Relaxed crystal structures

BaMg4P (Cmcm), relaxed in r2SCAN:
{"group": "Cmcm", "cell": {"a": 4.391, "b": 30.315, "c": 4.413}, "sites": [["Ba", "4c", 0, 0.2923, 0.25], ["P", "4c", 0, 0.1743, 0.25], ["Mg", "4c", 0, 0.0362, 0.25], ["Mg", "4c", 0, 0.4602, 0.25], ["Mg", "4c", 0, 0.8865, 0.25], ["Mg", "4c", 0, 0.6138, 0.25]]}

BaMg4P (Cmmm), relaxed in r2SCAN:
{"group": "Cmmm", "cell": {"a": 4.43, "b": 47.253, "c": 4.451}, "sites": [["Ba", "2a", 0, 0, 0], ["P", "2c", 0.5, 0, 0.5], ["P", "4i", 0, 0.0922, 0], ["Ba", "4j", 0, 0.4342, 0.5], ["Mg", "4i", 0, 0.3717, 0], ["Mg", "4j", 0, 0.1281, 0.5], ["Mg", "4i", 0, 0.1783, 0], ["Mg", "4j", 0, 0.3242, 0.5], ["Mg", "4i", 0, 0.2744, 0], ["Mg", "4j", 0, 0.2256, 0.5]]}

BaIn4P (Cmmm), relaxed in r2SCAN:
{"group": "Cmmm", "cell": {"a": 4.59, "b": 48.935, "c": 4.611}, "sites": [["Ba", "2a", 0, 0, 0], ["P", "2c", 0.5, 0, 0.5], ["P", "4i", 0, 0.0823, 0], ["Ba", "4j", 0, 0.4371, 0.5], ["In", "4i", 0, 0.3777, 0], ["In", "4j", 0, 0.1224, 0.5], ["In", "4i", 0, 0.1783, 0], ["In", "4j", 0, 0.3322, 0.5], ["In", "4i", 0, 0.2754, 0], ["In", "4j", 0, 0.2266, 0.5]]}

Ba7Mg26P7 (P4/mmm), relaxed in r2SCAN:
{"group": "P4/mmm", "cell": {"a": 4.483, "c": 53.599}, "sites": [["Ba", "1a", 0, 0, 0], ["P", "1c", 0.5, 0.5, 0], ["Ba", "2h", 0.5, 0.5, 0.0628], ["P", "2g", 0, 0, 0.0635], ["Ba", "2g", 0, 0, 0.1237], ["P", "2h", 0.5, 0.5, 0.1339], ["Ba", "2h", 0.5, 0.5, 0.189], ["P", "2g", 0, 0, 0.2164], ["Mg", "4i", 0, 0.5, 0.2453], ["Mg", "2g", 0, 0, 0.2898], ["Mg", "2h", 0.5, 0.5, 0.2875], ["Mg", "4i", 0, 0.5, 0.331], ["Mg", "2g", 0, 0, 0.3731], ["Mg", "2h", 0.5, 0.5, 0.3735], ["Mg", "4i", 0, 0.5, 0.4155], ["Mg", "2g", 0, 0, 0.4576], ["Mg", "2h", 0.5, 0.5, 0.4578], ["Mg", "2e", 0, 0.5, 0.5]]}

Ba7Mg26P7 (P4/mmm), relaxed in PBEsol:
{"group": "P4/mmm", "cell": {"a": 4.443, "c": 53.09}, "sites": [["Ba", "1a", 0, 0, 0], ["P", "1c", 0.5, 0.5, 0], ["Ba", "2h", 0.5, 0.5, 0.0626], ["P", "2g", 0, 0, 0.0617], ["Ba", "2g", 0, 0, 0.1217], ["P", "2h", 0.5, 0.5, 0.1307], ["Ba", "2h", 0.5, 0.5, 0.1859], ["P", "2g", 0, 0, 0.2116], ["Mg", "4i", 0, 0.5, 0.2414], ["Mg", "2g", 0, 0, 0.2861], ["Mg", "2h", 0.5, 0.5, 0.284], ["Mg", "4i", 0, 0.5, 0.3281], ["Mg", "2g", 0, 0, 0.371], ["Mg", "2h", 0.5, 0.5, 0.3713], ["Mg", "4i", 0, 0.5, 0.4141], ["Mg", "2g", 0, 0, 0.4569], ["Mg", "2h", 0.5, 0.5, 0.4571], ["Mg", "2e", 0, 0.5, 0.5]]}

Ba5Mg30P7 (P4/mmm), relaxed in PBEsol:
{"group": "P4/mmm", "cell": {"a": 4.379, "c": 52.334}, "sites": [["Ba", "1a", 0, 0, 0], ["P", "1c", 0.5, 0.5, 0], ["Ba", "2h", 0.5, 0.5, 0.0586], ["P", "2g", 0, 0, 0.0818], ["Mg", "4i", 0, 0.5, 0.1117], ["P", "2h", 0.5, 0.5, 0.137], ["Ba", "2g", 0, 0, 0.1758], ["P", "2h", 0.5, 0.5, 0.2052], ["Mg", "4i", 0, 0.5, 0.2347], ["Mg", "2g", 0, 0, 0.2786], ["Mg", "2h", 0.5, 0.5, 0.2805], ["Mg", "4i", 0, 0.5, 0.3237], ["Mg", "2g", 0, 0, 0.368], ["Mg", "2h", 0.5, 0.5, 0.3677], ["Mg", "4i", 0, 0.5, 0.412], ["Mg", "2g", 0, 0, 0.456], ["Mg", "2h", 0.5, 0.5, 0.4558], ["Mg", "2e", 0, 0.5, 0.5]]}

Ba5Mg30P7 (P4/mmm), relaxed in r2SCAN:
{"group": "P4/mmm", "cell": {"a": 4.401, "c": 52.932}, "sites": [["Ba", "1a", 0, 0, 0], ["P", "1c", 0.5, 0.5, 0], ["Ba", "2h", 0.5, 0.5, 0.0588], ["P", "2g", 0, 0, 0.083], ["Mg", "4i", 0, 0.5, 0.1124], ["P", "2h", 0.5, 0.5, 0.1368], ["Ba", "2g", 0, 0, 0.1787], ["P", "2h", 0.5, 0.5, 0.2084], ["Mg", "4i", 0, 0.5, 0.2379], ["Mg", "2g", 0, 0, 0.2812], ["Mg", "2h", 0.5, 0.5, 0.2834], ["Mg", "4i", 0, 0.5, 0.326], ["Mg", "2g", 0, 0, 0.3696], ["Mg", "2h", 0.5, 0.5, 0.3693], ["Mg", "4i", 0, 0.5, 0.4131], ["Mg", "2g", 0, 0, 0.4566], ["Mg", "2h", 0.5, 0.5, 0.4564], ["Mg", "2e", 0, 0.5, 0.5]]}

BaPtP (P213), relaxed in PBEsol:
{"group": "P2_13", "cell": {"a": 6.503}, "sites": [["Ba", "4a", 0.1107, 0.1107, 0.1107], ["Pt", "4a", 0.4007, 0.4007, 0.4007], ["P", "4a", 0.8334, 0.8334, 0.8334]]}

NaBaPt2P2 (P-6m2), relaxed in PBEsol:
{"group": "P-6m2", "cell": {"a": 4.015, "c": 9.227}, "sites": [["Ba", "1a", 0, 0, 0], ["Na", "1b", 0, 0, 0.5], ["Pt", "2h", "1/3", "2/3", 0.2705], ["P", "2i", "2/3", "1/3", 0.2592]]}

Li2BaPt3P3 (P-6m2), relaxed in PBEsol:
{"group": "P-6m2", "cell": {"a": 4.081, "c": 10.542}, "sites": [["Ba", "1a", 0, 0, 0], ["Li", "2g", 0, 0, 0.3605], ["Pt", "2h", "1/3", "2/3", 0.2332], ["P", "2i", "2/3", "1/3", 0.2253], ["Pt", "1d", "1/3", "2/3", 0.5], ["P", "1f", "2/3", "1/3", 0.5]]}

K2BaPt3P3 (P-6m2), relaxed in r2SCAN:
{"group": "P-6m2", "cell": {"a": 4.023, "c": 15.436}, "sites": [["Ba", "1a", 0, 0, 0], ["K", "2g", 0, 0, 0.3311], ["Pt", "2h", "1/3", "2/3", 0.1618], ["P", "2i", "2/3", "1/3", 0.1619], ["Pt", "1d", "1/3", "2/3", 0.5], ["P", "1f", "2/3", "1/3", 0.5]]}
